Relaxed structures from a DFT study of the reaction Ga (adatom) + Si (top layer) → Ga (top layer) + Si (adatom) (incorporation of an adatom) on clean Si(001)-2×1

They can include metastable forms and reference structures, such as a clean host or a free molecule. Learned potentials proposed many of the starting structures, and made any amorphous part.

A slab (GaH32Si112, net moment 1 μB), relaxed in r2SCAN+rVV10 with the first 64 atoms held:
145
Lattice="15.3748 0 0 0 15.3748 0 0 0 25" pbc="T T F"
H 1.922 0.789 6
H 5.766 0.789 6
H 9.609 0.789 6
H 13.453 0.789 6
H 1.922 3.055 6
H 5.766 3.055 6
H 9.609 3.055 6
H 13.453 3.055 6
H 1.922 4.633 6
H 5.766 4.633 6
H 9.609 4.633 6
H 13.453 4.633 6
H 1.922 6.899 6
H 5.766 6.899 6
H 9.609 6.899 6
H 13.453 6.899 6
H 1.922 8.476 6
H 5.766 8.476 6
H 9.609 8.476 6
H 13.453 8.476 6
H 1.922 10.742 6
H 5.766 10.742 6
H 9.609 10.742 6
H 13.453 10.742 6
H 1.922 12.32 6
H 5.766 12.32 6
H 9.609 12.32 6
H 13.453 12.32 6
H 1.922 14.586 6
H 5.766 14.586 6
H 9.609 14.586 6
H 13.453 14.586 6
Si 1.922 1.922 6.968
Si 5.766 1.922 6.968
Si 9.609 1.922 6.968
Si 13.453 1.922 6.968
Si 1.922 5.766 6.968
Si 5.766 5.766 6.968
Si 9.609 5.766 6.968
Si 13.453 5.766 6.968
Si 1.922 9.609 6.968
Si 5.766 9.609 6.968
Si 9.609 9.609 6.968
Si 13.453 9.609 6.968
Si 1.922 13.453 6.968
Si 5.766 13.453 6.968
Si 9.609 13.453 6.968
Si 13.453 13.453 6.968
Si 0 1.922 8.327
Si 3.844 1.922 8.327
Si 7.687 1.922 8.327
Si 11.531 1.922 8.327
Si 0 5.766 8.327
Si 3.844 5.766 8.327
Si 7.687 5.766 8.327
Si 11.531 5.766 8.327
Si 0 9.609 8.327
Si 3.844 9.609 8.327
Si 7.687 9.609 8.327
Si 11.531 9.609 8.327
Si 0 13.453 8.327
Si 3.844 13.453 8.327
Si 7.687 13.453 8.327
Si 11.531 13.453 8.327
Si 3.868 0.002 9.689
Si 7.634 0.005 9.692
Si 11.544 0.004 9.692
Si 3.905 3.84 9.675
Si 7.668 3.841 9.682
Si 11.587 3.842 9.684
Si 15.362 3.84 9.679
Si 3.857 7.691 9.679
Si 7.631 7.689 9.685
Si 11.551 7.69 9.681
Si 15.314 7.691 9.674
Si 3.902 11.533 9.677
Si 7.675 11.526 9.692
Si 11.584 11.526 9.692
Si 15.351 11.529 9.688
Si 15.317 15.372 9.677
Si 1.895 -0.001 10.939
Si 1.954 3.842 10.937
Si 9.63 3.839 10.945
Si 1.89 7.689 10.936
Si 9.589 7.692 10.946
Si 1.949 11.532 10.938
Si 9.582 0.019 10.973
Si 9.636 11.512 10.973
Si 5.786 3.837 11.129
Si 13.487 3.831 11.126
Si 5.731 7.7 11.127
Si 13.433 7.695 11.127
Si 5.786 11.542 11.131
Si 13.433 15.363 11.131
Si 5.746 0.01 11.151
Si 13.472 11.521 11.151
Si 9.608 5.765 12.241
Si 1.931 1.921 12.265
Si 9.607 1.952 12.317
Si 1.922 5.766 12.26
Si 1.912 9.61 12.265
Si 9.609 9.58 12.317
Si 1.921 13.453 12.266
Si 9.608 13.453 12.278
Si 13.479 1.905 12.531
Si 5.735 5.769 12.507
Si 13.485 5.763 12.504
Si 5.739 9.625 12.533
Si 13.453 13.448 12.55
Si 5.765 13.457 12.55
Si 5.777 1.934 12.568
Si 13.442 9.597 12.566
Si 11.457 5.668 13.706
Si 7.764 5.858 13.708
Si 0.118 1.805 13.8
Si 7.8 1.877 13.848
Si 3.742 2.035 13.805
Si 11.471 1.982 13.798
Si 3.734 5.663 13.794
Si 0.11 5.87 13.792
Si 0.101 9.497 13.805
Si 7.747 9.543 13.8
Si 3.724 9.725 13.799
Si 11.42 9.654 13.847
Si 3.737 13.348 13.801
Si 11.427 13.335 13.804
Si 0.106 13.557 13.802
Si 7.79 13.568 13.805
Si 2.859 0.004 14.537
Si 0.992 3.84 14.528
Si 2.847 7.692 14.527
Si 0.986 11.527 14.538
Si 8.665 11.54 14.541
Si 10.548 15.362 14.541
Si 8.54 3.921 14.747
Si 10.665 7.607 14.723
Si 8.328 0.014 15.239
Si 10.943 3.87 15.165
Si 8.281 7.655 15.17
Si 10.886 11.516 15.238
Si 3.214 3.851 15.257
Si 0.625 7.68 15.259
Si 3.21 11.536 15.262
Si 0.635 15.37 15.263
Ga 9.611 5.736 16.546

A slab (GaH32Si112, net moment 1 μB), relaxed in r2SCAN+rVV10 with the first 64 atoms held:
145
Lattice="15.3748 0 0 0 15.3748 0 0 0 25" pbc="T T F"
H 1.922 0.789 6
H 5.766 0.789 6
H 9.609 0.789 6
H 13.453 0.789 6
H 1.922 3.055 6
H 5.766 3.055 6
H 9.609 3.055 6
H 13.453 3.055 6
H 1.922 4.633 6
H 5.766 4.633 6
H 9.609 4.633 6
H 13.453 4.633 6
H 1.922 6.899 6
H 5.766 6.899 6
H 9.609 6.899 6
H 13.453 6.899 6
H 1.922 8.476 6
H 5.766 8.476 6
H 9.609 8.476 6
H 13.453 8.476 6
H 1.922 10.742 6
H 5.766 10.742 6
H 9.609 10.742 6
H 13.453 10.742 6
H 1.922 12.32 6
H 5.766 12.32 6
H 9.609 12.32 6
H 13.453 12.32 6
H 1.922 14.586 6
H 5.766 14.586 6
H 9.609 14.586 6
H 13.453 14.586 6
Si 1.922 1.922 6.968
Si 5.766 1.922 6.968
Si 9.609 1.922 6.968
Si 13.453 1.922 6.968
Si 1.922 5.766 6.968
Si 5.766 5.766 6.968
Si 9.609 5.766 6.968
Si 13.453 5.766 6.968
Si 1.922 9.609 6.968
Si 5.766 9.609 6.968
Si 9.609 9.609 6.968
Si 13.453 9.609 6.968
Si 1.922 13.453 6.968
Si 5.766 13.453 6.968
Si 9.609 13.453 6.968
Si 13.453 13.453 6.968
Si 0 1.922 8.327
Si 3.844 1.922 8.327
Si 7.687 1.922 8.327
Si 11.531 1.922 8.327
Si 0 5.766 8.327
Si 3.844 5.766 8.327
Si 7.687 5.766 8.327
Si 11.531 5.766 8.327
Si 0 9.609 8.327
Si 3.844 9.609 8.327
Si 7.687 9.609 8.327
Si 11.531 9.609 8.327
Si 0 13.453 8.327
Si 3.844 13.453 8.327
Si 7.687 13.453 8.327
Si 11.531 13.453 8.327
Si 3.861 0.001 9.683
Si 11.545 0 9.688
Si 15.313 0.002 9.679
Si 3.907 3.844 9.681
Si 7.671 3.844 9.683
Si 11.596 3.844 9.681
Si 15.358 3.844 9.687
Si 3.861 7.686 9.683
Si 7.632 7.689 9.688
Si 11.545 7.687 9.688
Si 15.313 7.685 9.679
Si 3.907 11.531 9.68
Si 7.668 11.531 9.683
Si 11.588 11.531 9.682
Si 15.359 11.531 9.684
Si 7.632 15.373 9.688
Si 1.891 0.001 10.939
Si 1.954 3.844 10.941
Si 9.64 3.843 10.937
Si 1.891 7.686 10.939
Si 1.953 11.531 10.94
Si 9.633 11.531 10.942
Si 9.584 7.692 10.962
Si 9.584 15.369 10.962
Si 5.737 0.002 11.137
Si 13.428 0.009 11.133
Si 5.793 3.844 11.139
Si 13.48 3.844 11.144
Si 5.737 7.685 11.137
Si 13.428 7.679 11.134
Si 5.789 11.531 11.14
Si 13.479 11.531 11.135
Si 1.922 1.922 12.267
Si 9.61 1.928 12.272
Si 1.922 5.766 12.268
Si 9.609 5.759 12.272
Si 1.922 9.608 12.265
Si 9.584 9.627 12.283
Si 9.584 13.435 12.283
Si 1.923 13.454 12.266
Si 5.763 1.924 12.547
Si 5.763 5.764 12.547
Si 5.76 9.604 12.542
Si 13.468 9.602 12.532
Si 5.761 13.458 12.542
Si 13.468 13.461 12.531
Si 13.45 1.924 12.555
Si 13.45 5.764 12.554
Si 0.107 1.815 13.803
Si 7.789 1.827 13.804
Si 3.737 2.03 13.803
Si 11.422 2.043 13.811
Si 11.422 5.645 13.811
Si 3.738 5.66 13.804
Si 0.106 5.872 13.803
Si 7.788 5.859 13.804
Si 0.109 9.498 13.801
Si 7.784 9.546 13.787
Si 3.738 9.716 13.799
Si 11.441 9.663 13.772
Si 3.738 13.348 13.799
Si 11.441 13.401 13.771
Si 7.785 13.515 13.787
Si 0.109 13.564 13.8
Si 2.853 0 14.536
Si 10.515 0.024 14.524
Si 0.994 3.843 14.536
Si 8.683 3.843 14.549
Si 2.852 7.689 14.536
Si 10.515 7.665 14.525
Si 0.989 11.531 14.531
Si 8.317 11.531 14.917
Si 10.822 11.532 15.065
Si 8.298 7.703 15.209
Si 8.298 15.357 15.21
Si 0.628 0.001 15.262
Si 3.217 3.845 15.261
Si 10.908 3.844 15.285
Si 0.627 7.686 15.263
Si 3.213 11.532 15.255
Ga 9.424 11.551 17.186

A slab (GaH32Si112, net moment 1 μB), relaxed in r2SCAN+rVV10 with the first 64 atoms held:
145
Lattice="15.3748 0 0 0 15.3748 0 0 0 25" pbc="T T F"
H 1.922 0.789 6
H 5.766 0.789 6
H 9.609 0.789 6
H 13.453 0.789 6
H 1.922 3.055 6
H 5.766 3.055 6
H 9.609 3.055 6
H 13.453 3.055 6
H 1.922 4.633 6
H 5.766 4.633 6
H 9.609 4.633 6
H 13.453 4.633 6
H 1.922 6.899 6
H 5.766 6.899 6
H 9.609 6.899 6
H 13.453 6.899 6
H 1.922 8.476 6
H 5.766 8.476 6
H 9.609 8.476 6
H 13.453 8.476 6
H 1.922 10.742 6
H 5.766 10.742 6
H 9.609 10.742 6
H 13.453 10.742 6
H 1.922 12.32 6
H 5.766 12.32 6
H 9.609 12.32 6
H 13.453 12.32 6
H 1.922 14.586 6
H 5.766 14.586 6
H 9.609 14.586 6
H 13.453 14.586 6
Si 1.922 1.922 6.968
Si 5.766 1.922 6.968
Si 9.609 1.922 6.968
Si 13.453 1.922 6.968
Si 1.922 5.766 6.968
Si 5.766 5.766 6.968
Si 9.609 5.766 6.968
Si 13.453 5.766 6.968
Si 1.922 9.609 6.968
Si 5.766 9.609 6.968
Si 9.609 9.609 6.968
Si 13.453 9.609 6.968
Si 1.922 13.453 6.968
Si 5.766 13.453 6.968
Si 9.609 13.453 6.968
Si 13.453 13.453 6.968
Si 0 1.922 8.327
Si 3.844 1.922 8.327
Si 7.687 1.922 8.327
Si 11.531 1.922 8.327
Si 0 5.766 8.327
Si 3.844 5.766 8.327
Si 7.687 5.766 8.327
Si 11.531 5.766 8.327
Si 0 9.609 8.327
Si 3.844 9.609 8.327
Si 7.687 9.609 8.327
Si 11.531 9.609 8.327
Si 0 13.453 8.327
Si 3.844 13.453 8.327
Si 7.687 13.453 8.327
Si 11.531 13.453 8.327
Si 7.64 0.001 9.681
Si 7.674 3.847 9.684
Si 11.572 3.849 9.696
Si 15.357 3.845 9.675
Si 3.877 3.851 9.652
Si 3.88 7.684 9.697
Si 7.647 7.682 9.701
Si 11.54 7.681 9.702
Si 15.321 7.689 9.675
Si 3.903 11.539 9.677
Si 7.676 11.532 9.695
Si 11.568 11.535 9.705
Si 15.355 11.532 9.681
Si 3.847 15.364 9.668
Si 11.556 15.371 9.682
Si 15.322 15.371 9.672
Si 1.945 3.844 10.935
Si 1.9 7.689 10.936
Si 1.95 11.532 10.935
Si 1.893 15.373 10.941
Si 9.621 3.857 10.989
Si 9.585 7.657 11.007
Si 9.616 11.53 11.009
Si 9.596 15.371 10.952
Si 13.485 3.847 11.121
Si 5.754 3.866 11.069
Si 13.442 7.696 11.13
Si 13.481 11.534 11.135
Si 5.788 11.552 11.13
Si 5.726 15.346 11.092
Si 13.446 15.362 11.121
Si 5.766 7.676 11.167
Si 1.946 1.924 12.262
Si 9.681 1.914 12.27
Si 1.926 5.765 12.26
Si 1.924 9.611 12.261
Si 9.627 9.585 12.326
Si 1.928 13.45 12.265
Si 9.617 13.484 12.33
Si 5.693 1.926 12.396
Si 9.577 5.742 12.386
Si 13.523 1.916 12.5
Si 13.491 5.766 12.52
Si 5.745 9.639 12.526
Si 13.465 9.619 12.54
Si 13.469 13.453 12.544
Si 5.761 5.72 12.558
Si 5.771 13.468 12.562
Si 7.715 1.899 13.55
Si 11.522 1.913 13.74
Si 0.138 1.814 13.791
Si 3.769 2.03 13.789
Si 3.734 5.644 13.794
Si 11.498 5.792 13.795
Si 0.12 5.875 13.797
Si 0.113 9.508 13.793
Si 3.735 9.726 13.796
Si 7.735 9.656 13.809
Si 11.46 9.661 13.813
Si 3.741 13.344 13.8
Si 11.45 13.395 13.801
Si 0.117 13.565 13.803
Si 7.721 5.59 13.918
Si 7.774 13.605 13.886
Si 2.878 0.007 14.526
Si 1.011 3.846 14.527
Si 2.868 7.685 14.524
Si 0.997 11.535 14.535
Si 8.758 11.601 14.545
Ga 8.592 7.64 14.756
Si 10.901 0.001 14.911
Si 10.872 3.826 14.891
Si 8.538 0.169 15.028
Si 8.506 3.642 15.016
Si 10.987 7.711 15.016
Si 0.645 7.693 15.247
Si 10.971 11.536 15.192
Si 0.653 0.007 15.258
Si 3.237 3.834 15.259
Si 3.222 11.533 15.266
Si 7.197 1.896 15.905

A slab (GaH32Si112, net moment 1 μB), relaxed in r2SCAN+rVV10 with the first 64 atoms held:
145
Lattice="15.3748 0 0 0 15.3748 0 0 0 25" pbc="T T F"
H 1.922 0.789 6
H 5.766 0.789 6
H 9.609 0.789 6
H 13.453 0.789 6
H 1.922 3.055 6
H 5.766 3.055 6
H 9.609 3.055 6
H 13.453 3.055 6
H 1.922 4.633 6
H 5.766 4.633 6
H 9.609 4.633 6
H 13.453 4.633 6
H 1.922 6.899 6
H 5.766 6.899 6
H 9.609 6.899 6
H 13.453 6.899 6
H 1.922 8.476 6
H 5.766 8.476 6
H 9.609 8.476 6
H 13.453 8.476 6
H 1.922 10.742 6
H 5.766 10.742 6
H 9.609 10.742 6
H 13.453 10.742 6
H 1.922 12.32 6
H 5.766 12.32 6
H 9.609 12.32 6
H 13.453 12.32 6
H 1.922 14.586 6
H 5.766 14.586 6
H 9.609 14.586 6
H 13.453 14.586 6
Si 1.922 1.922 6.968
Si 5.766 1.922 6.968
Si 9.609 1.922 6.968
Si 13.453 1.922 6.968
Si 1.922 5.766 6.968
Si 5.766 5.766 6.968
Si 9.609 5.766 6.968
Si 13.453 5.766 6.968
Si 1.922 9.609 6.968
Si 5.766 9.609 6.968
Si 9.609 9.609 6.968
Si 13.453 9.609 6.968
Si 1.922 13.453 6.968
Si 5.766 13.453 6.968
Si 9.609 13.453 6.968
Si 13.453 13.453 6.968
Si 0 1.922 8.327
Si 3.844 1.922 8.327
Si 7.687 1.922 8.327
Si 11.531 1.922 8.327
Si 0 5.766 8.327
Si 3.844 5.766 8.327
Si 7.687 5.766 8.327
Si 11.531 5.766 8.327
Si 0 9.609 8.327
Si 3.844 9.609 8.327
Si 7.687 9.609 8.327
Si 11.531 9.609 8.327
Si 0 13.453 8.327
Si 3.844 13.453 8.327
Si 7.687 13.453 8.327
Si 11.531 13.453 8.327
Si 3.859 0.003 9.692
Si 7.617 0.002 9.686
Si 11.549 -0.001 9.686
Si 15.333 0.007 9.698
Si 3.879 3.839 9.674
Si 7.689 3.833 9.67
Si 11.575 3.842 9.682
Si 15.352 3.838 9.679
Si 3.864 7.688 9.682
Si 7.663 7.7 9.667
Si 11.549 7.69 9.683
Si 15.325 7.688 9.683
Si 3.889 11.533 9.683
Si 7.66 11.528 9.699
Si 11.575 11.532 9.685
Si 15.369 11.528 9.692
Si 9.574 15.371 10.937
Si 1.913 0.016 10.985
Si 1.931 3.837 10.958
Si 9.632 3.856 10.97
Si 1.902 7.685 10.956
Si 9.595 7.688 10.965
Si 1.955 11.506 10.98
Si 9.627 11.518 10.97
Si 13.431 -0.001 11.139
Si 5.794 3.797 11.068
Si 13.467 3.826 11.116
Si 5.778 7.726 11.086
Si 13.431 7.693 11.124
Si 5.763 11.538 11.143
Si 13.475 11.546 11.118
Si 5.73 0.004 11.156
Si 1.923 1.949 12.328
Si 9.604 1.914 12.271
Si 1.849 5.761 12.27
Si 9.612 5.78 12.315
Si 1.97 9.573 12.321
Si 9.634 9.594 12.314
Si 1.933 13.447 12.284
Si 9.606 13.457 12.279
Si 5.815 5.748 12.357
Si 13.45 1.915 12.544
Si 13.399 5.75 12.49
Si 5.717 9.618 12.549
Si 13.431 9.633 12.51
Si 13.459 13.454 12.546
Si 5.765 1.936 12.564
Si 5.761 13.456 12.566
Si 3.816 5.774 13.542
Si 0.013 5.762 13.745
Si 0.096 1.849 13.805
Si 7.79 1.784 13.815
Si 11.427 2.019 13.798
Si 7.694 5.726 13.784
Si 11.436 5.7 13.804
Si 0.07 9.586 13.755
Si 7.728 9.662 13.786
Si 11.453 9.675 13.815
Si 3.736 13.351 13.827
Si 11.435 13.359 13.804
Si 0.111 13.551 13.805
Si 7.787 13.597 13.825
Si 3.761 2.056 13.878
Si 3.731 9.594 13.895
Si 10.541 0.001 14.545
Si 8.716 3.784 14.498
Si 8.734 11.607 14.514
Si 2.836 0.012 14.571
Si 1.023 11.546 14.554
Ga 8.663 7.686 14.712
Si 0.652 3.844 14.89
Si 0.712 7.661 14.905
Si 3.013 4.024 15.024
Si 3.084 7.554 14.997
Si 11.042 7.684 14.988
Si 0.615 0.009 15.218
Si 10.925 3.85 15.228
Si 10.945 11.529 15.237
Si 8.314 0.006 15.295
Si 3.233 11.506 15.254
Si 4.348 5.762 15.895

A slab (GaH32Si112, net moment 1 μB), relaxed in r2SCAN+rVV10 with the first 64 atoms held:
145
Lattice="15.3748 0 0 0 15.3748 0 0 0 25" pbc="T T F"
H 1.922 0.789 6
H 5.766 0.789 6
H 9.609 0.789 6
H 13.453 0.789 6
H 1.922 3.055 6
H 5.766 3.055 6
H 9.609 3.055 6
H 13.453 3.055 6
H 1.922 4.633 6
H 5.766 4.633 6
H 9.609 4.633 6
H 13.453 4.633 6
H 1.922 6.899 6
H 5.766 6.899 6
H 9.609 6.899 6
H 13.453 6.899 6
H 1.922 8.476 6
H 5.766 8.476 6
H 9.609 8.476 6
H 13.453 8.476 6
H 1.922 10.742 6
H 5.766 10.742 6
H 9.609 10.742 6
H 13.453 10.742 6
H 1.922 12.32 6
H 5.766 12.32 6
H 9.609 12.32 6
H 13.453 12.32 6
H 1.922 14.586 6
H 5.766 14.586 6
H 9.609 14.586 6
H 13.453 14.586 6
Si 1.922 1.922 6.968
Si 5.766 1.922 6.968
Si 9.609 1.922 6.968
Si 13.453 1.922 6.968
Si 1.922 5.766 6.968
Si 5.766 5.766 6.968
Si 9.609 5.766 6.968
Si 13.453 5.766 6.968
Si 1.922 9.609 6.968
Si 5.766 9.609 6.968
Si 9.609 9.609 6.968
Si 13.453 9.609 6.968
Si 1.922 13.453 6.968
Si 5.766 13.453 6.968
Si 9.609 13.453 6.968
Si 13.453 13.453 6.968
Si 0 1.922 8.327
Si 3.844 1.922 8.327
Si 7.687 1.922 8.327
Si 11.531 1.922 8.327
Si 0 5.766 8.327
Si 3.844 5.766 8.327
Si 7.687 5.766 8.327
Si 11.531 5.766 8.327
Si 0 9.609 8.327
Si 3.844 9.609 8.327
Si 7.687 9.609 8.327
Si 11.531 9.609 8.327
Si 0 13.453 8.327
Si 3.844 13.453 8.327
Si 7.687 13.453 8.327
Si 11.531 13.453 8.327
Si 3.865 0.001 9.688
Si 11.547 -0.001 9.691
Si 3.9 3.838 9.672
Si 11.583 3.849 9.696
Si 15.349 3.844 9.691
Si 7.687 3.851 9.702
Si 3.865 7.684 9.681
Si 7.639 7.685 9.689
Si 11.545 7.686 9.683
Si 15.334 7.676 9.658
Si 3.891 11.538 9.669
Si 7.659 11.535 9.683
Si 11.572 11.53 9.685
Si 15.366 11.541 9.668
Si 7.642 15.369 9.7
Si 15.308 15.373 9.686
Si 1.892 -0.001 10.939
Si 1.95 3.839 10.936
Si 1.897 7.682 10.935
Si 1.946 11.531 10.939
Si 9.648 3.887 11.001
Si 9.589 7.69 10.97
Si 9.615 11.545 10.96
Si 9.598 15.367 10.983
Si 5.742 -0.001 11.148
Si 5.783 3.826 11.121
Si 13.457 7.648 11.085
Si 5.741 7.68 11.133
Si 5.765 11.554 11.115
Si 13.487 11.554 11.096
Si 13.47 3.847 11.155
Si 13.42 15.37 11.15
Si 1.923 1.92 12.267
Si 9.622 1.933 12.294
Si 1.923 5.761 12.261
Si 1.893 9.604 12.258
Si 9.514 9.625 12.274
Si 9.604 13.436 12.329
Si 1.917 13.452 12.267
Si 9.665 5.816 12.367
Si 13.517 9.596 12.401
Si 5.735 5.737 12.518
Si 5.684 9.631 12.49
Si 5.77 1.922 12.558
Si 13.452 1.918 12.559
Si 13.453 5.773 12.565
Si 13.451 13.44 12.558
Si 5.759 13.455 12.558
Si 11.489 9.574 13.545
Si 0.108 1.815 13.803
Si 7.797 1.803 13.823
Si 3.737 2.025 13.805
Si 11.435 2.025 13.831
Si 3.729 5.649 13.799
Si 7.727 5.714 13.798
Si 0.111 5.874 13.793
Si 0.071 9.499 13.786
Si 3.699 9.721 13.785
Si 7.658 9.688 13.755
Si 3.728 13.34 13.805
Si 7.787 13.542 13.82
Si 0.103 13.561 13.8
Si 11.474 5.795 13.912
Si 11.448 13.334 13.868
Si 0.99 3.846 14.537
Si 8.746 3.787 14.535
Si 2.839 7.683 14.519
Si 0.961 11.522 14.527
Si 2.847 15.371 14.537
Si 10.523 15.372 14.578
Ga 8.591 7.732 14.688
Si 8.366 11.56 14.901
Si 10.731 11.363 15.023
Si 10.954 7.82 15.106
Si 0.612 7.693 15.248
Si 8.302 15.364 15.247
Si 0.623 -0.001 15.263
Si 3.214 3.84 15.263
Si 10.949 3.872 15.261
Si 3.187 11.523 15.26
Si 12.189 9.711 15.868

A slab (GaH32Si112, net moment 1 μB), relaxed in r2SCAN+rVV10 with the first 64 atoms held:
145
Lattice="15.3748 0 0 0 15.3748 0 0 0 25" pbc="T T F"
H 1.922 0.789 6
H 5.766 0.789 6
H 9.609 0.789 6
H 13.453 0.789 6
H 1.922 3.055 6
H 5.766 3.055 6
H 9.609 3.055 6
H 13.453 3.055 6
H 1.922 4.633 6
H 5.766 4.633 6
H 9.609 4.633 6
H 13.453 4.633 6
H 1.922 6.899 6
H 5.766 6.899 6
H 9.609 6.899 6
H 13.453 6.899 6
H 1.922 8.476 6
H 5.766 8.476 6
H 9.609 8.476 6
H 13.453 8.476 6
H 1.922 10.742 6
H 5.766 10.742 6
H 9.609 10.742 6
H 13.453 10.742 6
H 1.922 12.32 6
H 5.766 12.32 6
H 9.609 12.32 6
H 13.453 12.32 6
H 1.922 14.586 6
H 5.766 14.586 6
H 9.609 14.586 6
H 13.453 14.586 6
Si 1.922 1.922 6.968
Si 5.766 1.922 6.968
Si 9.609 1.922 6.968
Si 13.453 1.922 6.968
Si 1.922 5.766 6.968
Si 5.766 5.766 6.968
Si 9.609 5.766 6.968
Si 13.453 5.766 6.968
Si 1.922 9.609 6.968
Si 5.766 9.609 6.968
Si 9.609 9.609 6.968
Si 13.453 9.609 6.968
Si 1.922 13.453 6.968
Si 5.766 13.453 6.968
Si 9.609 13.453 6.968
Si 13.453 13.453 6.968
Si 0 1.922 8.327
Si 3.844 1.922 8.327
Si 7.687 1.922 8.327
Si 11.531 1.922 8.327
Si 0 5.766 8.327
Si 3.844 5.766 8.327
Si 7.687 5.766 8.327
Si 11.531 5.766 8.327
Si 0 9.609 8.327
Si 3.844 9.609 8.327
Si 7.687 9.609 8.327
Si 11.531 9.609 8.327
Si 0 13.453 8.327
Si 3.844 13.453 8.327
Si 7.687 13.453 8.327
Si 11.531 13.453 8.327
Si 3.887 0.005 9.667
Si 7.655 0.001 9.679
Si 15.365 0.01 9.666
Si 3.865 3.844 9.687
Si 7.653 3.839 9.711
Si 11.54 3.841 9.7
Si 15.307 3.841 9.686
Si 3.902 7.685 9.676
Si 7.684 7.692 9.702
Si 11.576 7.695 9.702
Si 15.345 7.689 9.691
Si 3.859 11.53 9.673
Si 7.645 11.528 9.689
Si 11.555 11.53 9.675
Si 15.338 11.521 9.655
Si 11.573 15.37 9.684
Si 1.943 0.004 10.938
Si 1.891 3.846 10.938
Si 1.948 7.684 10.936
Si 1.898 11.527 10.936
Si 9.609 0.006 10.954
Si 9.604 3.84 11.018
Si 9.635 7.698 11.009
Si 9.605 11.503 10.962
Si 5.762 0.023 11.112
Si 13.489 0.028 11.095
Si 5.743 3.852 11.145
Si 5.785 7.674 11.129
Si 5.735 11.524 11.113
Si 13.463 11.492 11.079
Si 13.419 3.842 11.151
Si 13.469 7.692 11.158
Si 1.915 1.924 12.265
Si 9.612 1.885 12.336
Si 1.92 5.766 12.268
Si 1.922 9.606 12.262
Si 9.55 13.44 12.254
Si 1.899 13.452 12.255
Si 9.613 5.769 12.352
Si 9.676 9.638 12.365
Si 13.539 13.441 12.393
Si 5.746 1.926 12.546
Si 5.73 9.607 12.511
Si 5.667 13.464 12.477
Si 13.451 1.909 12.56
Si 5.774 5.768 12.563
Si 13.442 5.761 12.56
Si 13.449 9.628 12.562
Si 11.519 13.447 13.547
Si 7.657 13.548 13.723
Si 3.723 1.813 13.802
Si 0.103 2.034 13.801
Si 7.77 1.982 13.802
Si 0.101 5.661 13.798
Si 7.776 5.721 13.846
Si 3.738 5.875 13.798
Si 3.73 9.495 13.799
Si 7.726 9.58 13.785
Si 0.108 9.717 13.791
Si 0.084 13.344 13.788
Si 3.696 13.567 13.792
Si 11.447 1.811 13.872
Si 11.458 5.933 13.873
Si 11.477 9.559 13.914
Si 8.566 11.581 14.447
Si 2.849 3.848 14.534
Si 0.986 7.689 14.536
Si 2.837 11.525 14.521
Si 0.968 15.373 14.527
Si 10.557 3.881 14.559
Ga 8.843 7.665 14.784
Si 8.354 0.022 14.92
Si 10.856 11.633 14.987
Si 10.713 15.208 15.018
Si 8.333 3.836 15.128
Si 0.613 11.534 15.249
Si 3.192 -0.001 15.263
Si 0.625 3.849 15.259
Si 3.212 7.684 15.262
Si 11.181 7.73 15.427
Si 12.038 13.478 15.913
